Relaxed structures from a DFT study of one CO molecule in organosilicate glass (SiCOH) with one methyl group to three Si (modelled as Si30C10O55H30)

They can include metastable forms, forms that only their symmetry keeps from distorting, and reference structures, such as a clean host or a free molecule. Many lattices were held, and may come from another functional. Learned potentials proposed many of the starting structures, and made any amorphous part.

A cell of the film with one added CO (11 C, 30 H, 56 O and 30 Si atoms), relaxed in r2SCAN+rVV10:
127
Lattice="11.9512 -0.0943 0.067 -0.0942 12.1278 0.0674 0.0664 0.0679 11.9111" pbc="T T T"
Si 1.479 6.878 0.049
O 9.64 1.329 0.064
O 2.736 5.855 0.188
Si 2.817 2.397 0.278
Si 9.543 11.84 0.328
Si 8.435 5.391 0.494
C 7.856 11.165 0.59
O 8.69 3.776 0.659
O 9.889 6.13 0.67
H 7.897 10.128 0.94
O 3.484 1.086 0.974
O 0.45 6.799 1.311
H 7.29 11.756 1.315
O 1.91 3.107 1.394
O 11.554 4.261 1.4
Si 2.733 11.75 1.387
H 7.291 7.241 1.507
O 10.516 11.573 1.621
H 6.29 5.797 1.666
Si 11.095 5.78 1.686
C 7.315 6.168 1.733
O 1.158 11.96 1.722
O 11.608 1.803 2.094
Si 0.486 3.264 2.107
Si 11.796 0.227 2.32
H 3.033 9.755 2.63
C 6.436 3.478 2.68
H 4.555 10.655 2.664
C 3.47 10.756 2.742
H 7.678 6.049 2.758
H 9.785 8.688 2.946
H 4.582 1.303 3.116
O 10.58 5.902 3.222
O 7.374 3.373 3.314
H 8.845 11.054 3.317
H 11.478 8.44 3.399
H 10.768 10.041 3.523
O 0.754 3.678 3.633
H 6.231 1.218 3.748
C 10.563 8.983 3.658
H 3.206 11.126 3.735
H 8.315 0.49 3.784
O 11.751 -0.023 3.918
H 5.262 6.335 3.884
H 7.17 11.189 3.855
C 5.183 1.058 3.994
C 8.19 11.539 4.042
H 5.069 -0.004 4.219
O 2.61 5.169 4.755
Si 10.48 5.69 4.834
Si 1.188 4.436 4.985
C 5.191 6.345 4.976
O 10.71 2.07 5.228
O 9.562 4.416 5.244
O 4.7 3.58 5.301
O 0.033 5.52 5.336
H 4.85 7.339 5.282
Si 11.357 0.588 5.366
H 6.196 6.19 5.383
Si 10.099 8.615 5.395
Si 4.719 1.969 5.505
Si 4.036 5.041 5.547
O 9.807 7.004 5.501
Si 8.695 11.144 5.768
O 8.818 9.512 5.922
O 3.24 1.487 5.983
O 8.255 2.278 6.115
Si 9.69 3.021 6.059
H 4.19 9.462 6.141
O 10.177 11.744 6.111
O 0.728 0.78 6.224
O 1.346 3.352 6.178
O 11.361 8.962 6.351
O 5.783 1.553 6.659
Si 1.835 1.883 6.657
O 7.648 11.86 6.804
Si 7.335 1.289 7.023
O 3.678 5.156 7.13
C 4.298 9.808 7.174
H 4.136 10.892 7.178
H 5.328 9.617 7.492
O 10.246 3.256 7.561
O 1.575 9.214 7.684
H 5.807 6.512 7.924
Si 11.916 9.044 7.851
O 1.28 5.876 8.133
H 7.574 6.478 8.08
O 2.029 1.874 8.26
Si 2.889 5.865 8.333
Si 3.074 8.993 8.27
O 3.385 7.402 8.456
O 7.528 1.664 8.574
C 6.634 6.633 8.624
O 11.287 10.328 8.617
O 11.482 7.728 8.686
H 6.629 7.666 8.987
H 5.08 0.473 9.127
Si 10.631 3.673 9.075
Si 0.101 6.408 9.126
O 10.828 5.272 9.173
H 4.152 1.956 9.324
O 0.069 3.092 9.47
O 6.41 3.93 9.475
O 0.305 0.481 9.649
Si 1.102 1.868 9.587
C 4.98 1.377 9.735
Si 6.554 2.318 9.724
O 3.209 5.01 9.663
O 3.121 9.642 9.756
Si 6.558 5.46 10.031
Si 11.579 11.04 10.037
O 9.48 3.233 10.097
O 0.727 6.597 10.609
H 4.731 1.059 10.749
O 0.706 10.221 10.752
O 1.991 2.021 10.916
O 7.91 5.685 10.912
O 10.244 11.175 10.93
O 7.347 2.134 11.139
O 5.296 5.741 11.06
Si 2.229 9.811 11.085
Si 3.826 5.078 11.157
Si 8.846 2.656 11.466
H 7.375 11.249 11.553
O 3.977 3.565 11.731
O 2.164 8.434 11.928
O 2.947 10.962 11.936

A cell of the film with one added CO (11 C, 30 H, 56 O and 30 Si atoms), relaxed in r2SCAN+rVV10:
127
Lattice="11.9512 -0.0943 0.067 -0.0942 12.1278 0.0674 0.0664 0.0679 11.9111" pbc="T T T"
O 2.578 5.759 0.138
Si 2.772 2.275 0.167
Si 9.529 11.679 0.211
O 2.983 10.547 0.367
C 7.845 11.008 0.483
O 8.857 3.53 0.566
Si 8.42 5.098 0.665
O 3.496 0.965 0.788
O 9.768 6.012 0.84
H 7.884 9.959 0.796
O 0.358 6.844 1.214
H 7.305 11.579 1.244
O 1.848 2.909 1.314
O 11.611 4.261 1.438
Si 2.714 11.725 1.444
O 10.46 11.508 1.549
O 1.11 11.99 1.51
Si 11.095 5.762 1.718
H 6.35 4.81 1.934
O 11.51 1.764 2.076
Si 0.474 3.178 2.087
C 7.291 5.349 2.09
Si 11.76 0.176 2.196
H 7.056 6.413 2.201
H 4.346 2.371 2.937
H 7.741 4.998 3.026
H 9.708 8.537 3.043
H 4.395 10.935 3.069
C 3.329 11.177 3.084
H 5.294 0.903 3.213
H 6.068 2.486 3.318
O 10.716 5.938 3.277
H 11.449 8.481 3.35
H 2.784 10.262 3.347
H 8.579 10.889 3.354
C 5.147 1.932 3.541
H 10.583 10.002 3.509
O 0.842 3.569 3.603
C 10.507 8.931 3.68
O 11.732 11.954 3.84
H 8.113 0.334 3.878
H 5.593 6.132 3.878
H 3.141 11.91 3.875
H 7.006 11.026 4.154
C 8.042 11.387 4.163
H 4.34 7.252 4.415
O 2.738 4.98 4.722
C 5.059 6.499 4.756
Si 10.637 5.648 4.865
Si 1.292 4.317 4.957
O 10.849 1.944 5.061
Si 11.479 0.458 5.219
O 9.746 4.321 5.153
Si 4.817 2.121 5.337
O 0.192 5.449 5.333
H 5.784 6.977 5.417
Si 10.205 8.554 5.451
Si 4.126 5.147 5.571
O 9.968 6.93 5.598
O 4.882 3.712 5.66
O 3.37 1.524 5.82
Si 8.779 11.059 5.825
O 8.382 2.185 5.871
Si 9.838 2.886 5.902
O 0.893 0.644 6.012
O 8.937 9.434 6.047
O 10.294 11.647 5.997
O 5.929 1.314 6.203
O 1.393 3.248 6.167
O 11.527 8.929 6.319
H 4.446 9.082 6.291
Si 1.941 1.767 6.533
O 7.185 5.282 6.508
Si 7.418 1.28 6.823
O 7.854 11.86 6.921
H 4.288 10.698 6.996
O 3.757 5.522 7.1
C 4.468 9.643 7.231
C 7.988 4.981 7.253
O 10.378 3.016 7.417
O 1.709 9.202 7.735
H 5.472 9.557 7.656
Si 0.096 9.122 7.768
O 2.059 1.656 8.142
O 1.344 5.936 8.088
H 5.917 6.919 8.239
O 7.436 1.953 8.28
Si 2.931 5.961 8.389
Si 3.188 9.028 8.39
O 11.43 10.325 8.573
H 7.609 7.148 8.735
O 11.543 7.739 8.678
H 5.014 0.716 8.811
O 10.813 5.23 8.832
O 3.379 7.46 8.802
Si 10.721 3.615 8.878
Si 0.075 6.353 9.013
C 6.588 6.995 9.097
H 4.12 2.174 9.228
O 0.231 3.186 9.276
Si 1.098 1.84 9.439
O 0.078 0.602 9.544
C 4.96 1.546 9.523
Si 6.536 2.48 9.539
O 6.362 4.109 9.463
O 3.243 4.956 9.616
H 6.302 7.883 9.672
O 3.255 9.846 9.796
O 9.623 3.168 9.954
Si 11.627 11.083 9.981
Si 6.493 5.551 10.229
H 4.755 1.118 10.508
O 0.528 6.348 10.567
O 0.894 10.526 10.741
O 1.986 1.924 10.775
O 7.397 2.151 10.885
O 10.288 10.971 10.871
Si 2.298 9.827 11.099
Si 3.74 5.019 11.161
O 7.809 5.591 11.171
O 5.191 5.715 11.223
Si 8.927 2.531 11.264
H 7.337 11.13 11.463
O 2.011 8.319 11.581
O 9.698 1.205 11.723
O 3.905 3.497 11.699
Si 1.405 6.856 11.826

A cell of the film with one added CO (11 C, 30 H, 56 O and 30 Si atoms), relaxed in r2SCAN+rVV10:
127
Lattice="11.9512 -0.0943 0.067 -0.0942 12.1278 0.0674 0.0664 0.0679 11.9111" pbc="T T T"
O 2.654 5.912 0.142
Si 2.8 2.425 0.213
Si 9.538 11.762 0.305
O 3.024 10.685 0.414
O 8.813 3.67 0.568
Si 8.423 5.258 0.604
C 7.871 11.065 0.618
O 3.513 1.113 0.844
O 9.801 6.113 0.851
H 7.936 10.016 0.925
O 0.399 6.879 1.301
O 1.89 3.091 1.354
H 7.332 11.621 1.389
O 11.575 4.317 1.525
Si 2.8 11.847 1.517
O 10.54 11.561 1.585
O 1.197 12.044 1.68
H 6.334 4.988 1.829
Si 11.094 5.834 1.778
H 6.923 6.654 1.938
C 7.232 5.604 1.954
O 11.582 1.823 2.077
Si 0.503 3.258 2.132
Si 11.81 0.24 2.267
O 8.663 1.528 2.765
H 7.669 5.379 2.931
C 8.294 2.574 3.018
H 4.642 11.21 3.031
C 3.554 11.304 3.099
H 5.217 1.315 3.222
H 4.027 2.623 3.23
H 9.624 8.594 3.174
O 10.684 6.004 3.335
H 3.149 10.311 3.329
H 11.374 8.617 3.425
H 5.733 2.974 3.534
H 8.341 10.908 3.454
H 10.447 10.098 3.617
C 4.934 2.245 3.717
O 0.872 3.591 3.66
C 10.424 9.023 3.788
O 11.799 -0.057 3.851
H 5.546 5.674 3.866
H 3.305 11.963 3.935
H 7.247 12.089 4.19
C 7.724 11.117 4.33
H 6.93 10.361 4.372
H 4.998 7.123 4.706
O 2.739 5.005 4.845
Si 10.601 5.688 4.924
C 5.352 6.097 4.853
Si 1.284 4.325 5.032
O 10.788 2.045 5.165
O 9.637 4.41 5.22
Si 11.373 0.534 5.289
O 0.147 5.424 5.387
H 6.299 6.133 5.401
Si 4.688 2.112 5.536
Si 10.194 8.608 5.564
Si 4.102 5.106 5.746
O 9.999 6.981 5.689
O 3.276 1.376 5.926
Si 8.658 11.022 5.92
O 10.138 11.707 5.949
O 8.319 2.211 5.962
Si 9.744 2.98 5.981
O 4.647 3.623 6.136
O 0.738 0.669 6.164
O 1.394 3.238 6.225
O 8.927 9.43 6.23
O 5.879 1.278 6.256
H 4.48 9.008 6.441
O 11.526 9.021 6.401
Si 1.863 1.739 6.629
Si 7.363 1.281 6.901
H 4.305 10.676 7.012
O 7.792 11.863 7.029
O 3.723 5.817 7.142
C 4.478 9.643 7.334
O 10.27 3.191 7.489
O 1.703 9.289 7.8
H 5.47 9.59 7.791
Si 0.091 9.226 7.85
H 5.854 6.823 8.106
O 2.02 1.679 8.236
O 1.294 6.029 8.156
H 7.619 6.712 8.267
O 7.394 1.934 8.359
Si 2.88 6.089 8.467
Si 3.163 9.114 8.495
O 11.451 10.446 8.65
C 6.682 6.862 8.816
O 11.524 7.854 8.773
H 4.978 0.727 8.926
Si 10.693 3.719 8.952
O 10.774 5.338 8.963
O 3.295 7.562 8.991
Si 0.046 6.463 9.107
H 4.099 2.206 9.296
O 0.217 3.286 9.291
H 6.716 7.865 9.255
Si 1.071 1.94 9.524
O 6.389 4.11 9.489
C 4.928 1.574 9.617
Si 6.515 2.489 9.614
O 3.226 5.018 9.628
O 11.981 0.631 9.742
O 3.212 9.979 9.869
O 9.615 3.207 10.016
Si 6.542 5.6 10.137
Si 11.604 11.194 10.071
H 4.707 1.169 10.607
O 0.545 6.465 10.646
O 1.971 2.072 10.848
O 0.87 10.659 10.856
O 10.245 11.067 10.927
O 7.386 2.177 10.959
O 7.871 5.717 11.069
O 5.242 5.837 11.125
Si 3.785 5.141 11.151
Si 2.281 9.959 11.19
Si 8.905 2.599 11.33
H 7.346 11.177 11.608
O 3.948 3.629 11.725
O 1.981 8.463 11.703
O 9.68 1.298 11.85
Si 1.435 6.968 11.9

A cell of the film (10 C, 30 H, 55 O and 30 Si atoms), relaxed in r2SCAN+rVV10:
125
Lattice="11.9512 -0.0943 0.067 -0.0942 12.1278 0.0674 0.0664 0.0679 11.9111" pbc="T T T"
O 2.629 5.844 0.115
Si 2.781 2.352 0.198
Si 9.553 11.718 0.297
O 3.004 10.615 0.415
O 8.788 3.578 0.608
Si 8.401 5.164 0.624
C 7.869 11.055 0.59
O 3.501 1.042 0.824
O 9.775 6.036 0.825
H 7.903 10.011 0.92
O 1.871 3.001 1.348
O 0.376 6.822 1.274
H 7.333 11.64 1.342
O 11.574 4.257 1.476
Si 2.781 11.786 1.509
O 10.53 11.507 1.595
Si 11.077 5.766 1.741
O 1.18 12.001 1.678
H 6.311 4.919 1.849
C 7.236 5.487 2.002
O 11.554 1.774 2.108
Si 0.485 3.207 2.12
H 6.974 6.548 2.063
Si 11.797 0.193 2.279
H 7.673 5.185 2.96
H 4.608 11.115 3.021
H 4.27 2.609 3.098
H 9.771 8.582 3.058
C 3.525 11.25 3.097
H 5.29 1.17 3.221
O 10.663 5.934 3.295
H 8.657 10.944 3.35
H 11.501 8.474 3.412
H 3.088 10.278 3.354
H 5.985 2.767 3.503
O 0.852 3.585 3.639
H 10.673 10.017 3.562
C 5.092 2.149 3.659
C 10.563 8.947 3.72
H 5.528 5.85 3.843
H 8.11 0.355 3.881
H 3.308 11.937 3.919
O 11.69 12.014 3.931
H 7.044 11.008 4.074
C 8.064 11.405 4.142
H 4.837 7.239 4.681
O 2.722 5.022 4.787
C 5.273 6.246 4.827
Si 10.579 5.654 4.888
Si 1.274 4.337 4.999
O 10.792 2.005 5.158
O 9.636 4.367 5.199
Si 11.414 0.511 5.305
O 0.131 5.429 5.358
H 6.2 6.356 5.399
Si 4.74 2.129 5.463
Si 10.201 8.571 5.48
O 9.953 6.953 5.623
Si 4.091 5.14 5.676
Si 8.741 11.059 5.824
O 3.303 1.45 5.856
O 8.308 2.191 5.93
Si 9.74 2.939 5.963
O 4.722 3.672 5.973
O 8.91 9.439 6.035
O 0.806 0.681 6.128
O 10.23 11.684 6.058
O 1.398 3.268 6.207
O 5.866 1.29 6.273
H 4.461 8.956 6.423
O 11.49 8.965 6.388
Si 1.903 1.776 6.595
Si 7.366 1.243 6.866
O 7.775 11.818 6.906
H 4.291 10.617 7.014
O 3.694 5.743 7.119
C 4.458 9.578 7.324
O 10.246 3.136 7.483
Si 0.067 9.16 7.832
O 1.68 9.216 7.786
H 5.449 9.515 7.781
O 1.27 5.973 8.133
H 5.86 6.699 8.091
O 2.057 1.699 8.203
H 7.623 6.555 8.244
O 7.43 1.837 8.352
Si 2.856 6.02 8.444
Si 3.143 9.044 8.481
O 11.436 10.377 8.64
C 6.693 6.731 8.796
O 11.493 7.79 8.751
Si 10.675 3.662 8.946
O 10.749 5.28 8.944
H 5.056 0.542 8.988
O 3.278 7.49 8.973
Si 0.022 6.403 9.084
H 6.747 7.738 9.222
H 4.134 2.018 9.258
O 0.203 3.233 9.274
Si 1.082 1.899 9.486
O 6.376 3.991 9.501
O 0.06 0.664 9.601
C 4.971 1.426 9.629
Si 6.54 2.371 9.613
O 3.197 4.943 9.602
O 3.2 9.91 9.855
O 9.611 3.168 10.034
Si 11.613 11.146 10.044
Si 6.526 5.488 10.134
H 4.739 1.072 10.636
O 0.522 6.406 10.623
O 1.961 2.005 10.826
O 0.87 10.614 10.841
O 10.262 11.034 10.916
O 7.414 2.07 10.956
Si 3.756 5.068 11.125
O 7.831 5.612 11.095
O 5.214 5.758 11.096
Si 2.271 9.897 11.177
Si 8.916 2.536 11.347
H 7.36 11.165 11.571
O 3.922 3.56 11.708
O 1.963 8.4 11.681
O 9.728 1.255 11.858
Si 1.415 6.906 11.875

A cell of the film (10 C, 30 H, 55 O and 30 Si atoms), relaxed in r2SCAN+rVV10:
125
Lattice="12.0529 -0.1665 0.149 -0.1665 11.8521 0.194 0.1479 0.1981 12.4905" pbc="T T T"
O 10.393 0.077 0.244
H 2.926 3.972 0.549
O 3.809 9.142 0.528
C 8.344 9.477 0.535
H 9.419 9.66 0.577
O 4.222 1.171 0.682
Si 2.642 1.557 0.746
Si 8.737 5.387 0.762
H 7.848 10.323 1.015
O 5.673 7.36 1.127
H 8.12 8.586 1.125
O 6.647 2.109 1.165
C 2.373 3.31 1.226
H 1.312 3.575 1.173
H 10.25 7.272 1.201
O 9.305 2.143 1.42
Si 10.107 0.767 1.676
Si 5.449 1.171 1.706
O 7.94 4.341 1.726
H 2.801 6.359 1.661
Si 4.412 8.21 1.72
O 1.887 0.536 1.793
C 9.717 6.531 1.803
Si 7.908 2.757 1.954
O 5.852 11.519 2.135
H 2.728 3.498 2.245
H 10.457 5.937 2.348
C 3.145 7.077 2.413
O 11.473 1.088 2.486
H 9.103 7.058 2.539
O 9.006 11.611 2.702
H 2.277 7.638 2.771
Si 0.726 0.473 2.921
O 4.976 9.149 2.929
O 4.912 1.729 3.144
H 11.73 7.733 3.166
H 3.557 6.511 3.254
Si 5.71 10.493 3.392
O 0.112 10.801 3.446
O 7.77 2.41 3.514
O 7.2 10.16 3.949
Si 8.59 10.974 4.125
C 11.731 7.918 4.241
O 1.234 1.177 4.279
H 0.669 7.832 4.483
Si 4.932 1.028 4.614
Si 11.353 9.668 4.634
O 9.746 9.96 4.583
O 4.86 11.267 4.553
H 11.002 7.245 4.702
O 8.57 0.351 4.982
Si 7.776 1.771 4.986
O 3.625 1.471 5.41
O 6.238 1.527 5.437
H 6.32 7.753 5.453
H 1.7 3.928 5.645
Si 2.021 1.487 5.666
O 8.509 2.833 5.933
H 6.913 6.162 5.96
H 5.177 6.512 5.996
C 6.17 6.939 6.169
O 11.815 9.997 6.151
C 1.465 3.104 6.325
H 0.381 3.09 6.483
O 1.747 0.326 6.758
H 11.975 6.658 7.032
H 1.941 3.303 7.291
Si 8.923 3.233 7.431
O 9.723 4.637 7.405
H 0.746 5.45 7.641
Si 11.323 10.111 7.679
C 0.05 6.273 7.819
Si 6.335 7.543 7.896
O 3.201 10.288 7.934
O 10.495 11.478 7.897
O 9.871 2.064 8.047
O 10.382 8.855 8.032
O 7.775 8.286 8.083
O 5.177 8.629 8.226
Si 1.923 11.236 8.204
O 8.1 0.079 8.284
O 7.581 3.35 8.323
H 3.649 4.652 8.376
Si 9.637 0.534 8.53
H 0.503 6.956 8.545
O 0.608 10.301 8.454
Si 10.494 5.478 8.586
O 6.218 6.294 8.94
Si 9.168 8.22 8.894
Si 4.467 9.909 8.881
O 5.439 11.205 8.91
H 3.114 6.167 9.12
O 9.543 6.671 9.146
O 2.419 0.279 9.33
C 3.598 5.206 9.32
Si 6.745 11.846 9.6
O 10.691 4.449 9.82
Si 7.171 3.009 9.858
O 6.626 1.49 9.956
H 2.966 4.636 10.009
Si 5.295 5.446 9.979
O 9.852 0.445 10.135
O 5.999 4.013 10.288
O 9.04 9.053 10.274
O 3.961 9.544 10.37
O 0.23 0.334 10.675
H 1.303 8.005 10.67
Si 1.825 0.251 10.837
O 8.495 3.196 10.779
O 7.203 10.919 10.831
Si 10.002 3.725 11.081
O 6.673 8.409 11.237
Si 10.915 0.86 11.273
Si 7.865 9.523 11.314
O 10.977 2.471 11.407
O 5.246 6.233 11.413
H 2.512 7.008 11.506
C 1.932 7.934 11.565
O 2.272 1.527 11.713
Si 3.025 9.411 11.687
O 2.101 10.75 11.787
Si 6.375 7.117 12.163
O 9.926 4.774 12.302
O 7.766 6.312 12.331
H 1.266 7.868 12.432

A cell of the film with one added CO (11 C, 30 H, 56 O and 30 Si atoms), relaxed in r2SCAN+rVV10:
127
Lattice="12.0529 -0.1665 0.149 -0.1665 11.8521 0.194 0.1479 0.1981 12.4905" pbc="T T T"
O 10.393 0.07 0.246
O 3.821 9.134 0.51
H 2.938 3.968 0.567
C 8.287 9.505 0.551
H 9.365 9.658 0.615
O 4.239 1.181 0.698
Si 2.657 1.555 0.764
Si 8.732 5.388 0.759
H 7.805 10.383 0.985
H 1.309 3.568 1.147
O 5.642 7.311 1.121
H 10.161 7.354 1.084
O 6.654 2.138 1.185
C 2.37 3.308 1.232
H 8.019 8.645 1.17
O 9.312 2.133 1.437
Si 10.119 0.759 1.681
Si 5.466 1.185 1.724
H 2.751 6.391 1.694
C 9.707 6.597 1.73
Si 4.408 8.203 1.71
O 1.913 0.533 1.82
O 7.984 4.351 1.771
Si 7.925 2.764 1.981
O 5.882 11.535 2.141
H 10.514 6.056 2.233
H 2.692 3.505 2.26
C 3.117 7.114 2.429
O 11.495 1.08 2.479
H 9.112 7.104 2.496
O 9.035 11.595 2.713
H 2.266 7.706 2.778
Si 0.743 0.475 2.939
O 5.01 9.145 2.896
H 11.739 7.742 3.15
O 4.918 1.72 3.166
H 3.515 6.555 3.282
Si 5.734 10.486 3.38
O 7.761 2.392 3.531
O 0.132 10.806 3.48
O 11.963 4.261 3.848
C 10.938 3.77 3.869
O 7.22 10.148 3.945
Si 8.609 10.962 4.133
C 11.736 7.91 4.229
O 1.228 1.205 4.295
H 0.667 7.799 4.472
O 4.874 11.239 4.546
Si 4.941 0.996 4.626
Si 11.369 9.656 4.649
O 9.762 9.948 4.599
H 10.994 7.239 4.674
O 8.587 0.337 4.989
Si 7.781 1.751 5
O 3.631 1.416 5.429
O 6.246 1.489 5.453
H 6.34 7.806 5.454
Si 2.029 1.486 5.683
H 1.813 3.947 5.713
H 6.943 6.21 5.938
O 8.504 2.813 5.951
H 5.204 6.544 5.964
C 6.191 6.977 6.154
O 11.826 9.956 6.173
C 1.53 3.114 6.363
H 0.444 3.143 6.505
O 1.712 0.334 6.775
H 11.976 6.654 7.044
H 1.996 3.26 7.343
Si 8.936 3.221 7.438
O 9.74 4.623 7.395
H 0.748 5.45 7.659
Si 11.326 10.095 7.697
C 0.048 6.271 7.833
Si 6.333 7.555 7.891
O 3.195 10.303 7.921
O 10.496 11.464 7.894
O 9.891 2.057 8.054
O 7.768 8.302 8.107
O 10.383 8.846 8.067
O 5.168 8.635 8.218
Si 1.915 11.241 8.213
O 8.106 0.085 8.278
O 7.601 3.345 8.336
H 3.655 4.646 8.329
Si 9.647 0.527 8.531
O 0.608 10.3 8.476
Si 10.49 5.468 8.588
H 0.494 6.957 8.56
O 6.206 6.293 8.918
Si 9.161 8.21 8.915
Si 4.464 9.923 8.863
O 5.439 11.217 8.877
H 3.102 6.147 9.086
O 9.524 6.653 9.138
O 2.424 0.279 9.339
C 3.593 5.187 9.279
Si 6.743 11.843 9.583
O 10.675 4.44 9.822
Si 7.17 3.002 9.863
O 6.627 1.481 9.958
H 2.962 4.605 9.958
Si 5.284 5.436 9.951
O 9.858 0.43 10.136
O 5.992 4.007 10.269
O 9.037 9.02 10.311
O 3.966 9.572 10.357
H 1.321 8.007 10.639
O 0.238 0.343 10.684
Si 1.831 0.248 10.849
O 8.484 3.188 10.799
O 7.187 10.892 10.801
Si 9.993 3.718 11.088
O 6.66 8.386 11.246
Si 10.916 0.854 11.277
Si 7.843 9.508 11.322
O 10.97 2.465 11.413
O 5.22 6.22 11.385
H 2.53 7.005 11.47
C 1.947 7.929 11.535
O 2.287 1.516 11.732
Si 3.031 9.411 11.673
O 2.097 10.74 11.792
Si 6.351 7.085 12.155
O 9.925 4.768 12.309
O 7.729 6.259 12.324
H 1.278 7.853 12.399

A cell of the film with one added CO (11 C, 30 H, 56 O and 30 Si atoms), relaxed in r2SCAN+rVV10:
127
Lattice="12.0529 -0.1665 0.149 -0.1665 11.8521 0.194 0.1479 0.1981 12.4905" pbc="T T T"
O 10.348 0.089 0.229
O 3.814 9.143 0.541
H 2.92 3.968 0.579
C 8.323 9.481 0.564
H 9.401 9.638 0.619
O 4.226 1.165 0.67
Si 8.724 5.391 0.735
Si 2.647 1.552 0.768
H 7.84 10.342 1.029
O 6.66 2.085 1.148
O 5.669 7.345 1.122
H 1.32 3.561 1.231
H 10.228 7.275 1.191
H 8.068 8.599 1.156
C 2.384 3.302 1.264
O 9.318 2.163 1.441
Si 10.105 0.773 1.671
Si 5.455 1.158 1.694
O 7.915 4.343 1.685
H 2.822 6.347 1.655
Si 4.418 8.203 1.726
O 1.911 0.523 1.819
C 9.693 6.531 1.788
Si 7.903 2.763 1.941
O 5.85 11.505 2.126
H 2.756 3.486 2.276
H 10.432 5.934 2.333
C 3.145 7.069 2.411
O 11.488 1.07 2.46
H 9.075 7.054 2.525
H 2.266 7.626 2.75
O 9.008 11.622 2.708
Si 0.729 0.459 2.926
O 4.999 9.133 2.934
O 4.916 1.722 3.128
H 11.613 7.76 3.125
H 3.545 6.508 3.263
Si 5.718 10.488 3.391
O 7.744 2.44 3.504
O 0.112 10.789 3.455
O 7.209 10.169 3.955
Si 8.589 11 4.136
C 11.632 7.908 4.206
O 1.208 1.172 4.29
H 0.551 7.741 4.427
Si 4.928 1.028 4.603
H 10.862 7.268 4.648
Si 11.344 9.664 4.643
O 9.747 10.004 4.623
O 4.871 11.267 4.551
O 8.554 0.386 4.977
Si 7.756 1.803 4.976
O 2.768 9.044 5.201
O 3.614 1.461 5.39
O 6.223 1.548 5.431
H 6.308 7.799 5.456
H 1.709 3.937 5.614
Si 2.014 1.493 5.664
O 8.49 2.87 5.915
C 2.861 8.163 5.912
H 7.025 6.258 5.957
H 5.267 6.465 5.992
C 6.221 6.971 6.168
O 11.835 9.954 6.16
C 1.476 3.123 6.307
H 0.393 3.116 6.474
O 1.743 0.349 6.776
H 11.947 6.692 7.017
H 1.96 3.333 7.266
Si 8.923 3.25 7.413
O 9.723 4.652 7.394
H 0.743 5.483 7.594
Si 11.333 10.111 7.683
C 0.043 6.298 7.796
Si 6.343 7.567 7.901
O 10.507 11.486 7.868
O 9.877 2.073 8.004
O 3.208 10.324 7.961
O 7.773 8.322 8.119
O 10.384 8.869 8.062
O 5.17 8.645 8.219
Si 1.922 11.263 8.224
O 8.111 0.086 8.273
O 7.588 3.356 8.316
H 3.674 4.639 8.351
Si 9.65 0.547 8.5
H 0.506 6.977 8.519
O 0.614 10.316 8.463
Si 10.497 5.489 8.576
O 6.221 6.31 8.932
Si 9.171 8.229 8.919
Si 4.477 9.925 8.896
O 5.459 11.211 8.922
H 3.126 6.159 9.072
O 9.538 6.674 9.143
C 3.609 5.2 9.29
O 2.409 0.304 9.351
Si 6.768 11.855 9.601
O 10.702 4.455 9.804
Si 7.182 3.019 9.851
O 6.642 1.498 9.955
H 2.97 4.635 9.976
Si 5.298 5.453 9.963
O 9.87 0.469 10.103
O 6.012 4.026 10.28
O 9.053 9.038 10.315
O 3.976 9.557 10.384
O 0.224 0.322 10.704
H 1.316 8.021 10.662
O 8.508 3.204 10.77
O 7.235 10.932 10.832
Si 1.82 0.258 10.86
Si 10.014 3.735 11.069
O 6.66 8.431 11.242
Si 10.91 0.868 11.268
Si 7.868 9.529 11.333
O 10.987 2.48 11.403
O 5.237 6.245 11.394
H 2.525 7.018 11.49
C 1.942 7.941 11.559
O 2.252 1.535 11.742
Si 3.033 9.418 11.697
O 2.113 10.758 11.801
Si 6.367 7.124 12.149
O 9.93 4.787 12.286
O 7.762 6.32 12.296
H 1.273 7.862 12.422
